Relaxed crystal structures

AgCdInPo3 (C2221), relaxed in r2SCAN+rVV10:
{"group": "C222_1", "cell": {"a": 6.694, "b": 19.826, "c": 6.682}, "sites": [["Cd", "4b", 0, 0.7546, 0.25], ["Ag", "4b", 0, 0.4168, 0.25], ["In", "4b", 0, 0.0822, 0.25], ["Po", "4a", 0.2586, 0, 0], ["Po", "8c", 0.2582, 0.8349, 0.5032]]}

AgIn3As2Te2 (C2), relaxed in r2SCAN+rVV10:
{"group": "I2", "cell": {"a": 6.281, "b": 6.277, "c": 12.494, "beta": 89.25}, "sites": [["Ag", "2a", 0, 0.021, 0], ["In", "2b", 0.5, 0.458, 0], ["In", "4c", 0.0397, 0.5132, 0.2495], ["As", "4c", 0.2353, 0.2463, 0.1212], ["Te", "4c", 0.7442, 0.7523, 0.1235]]}
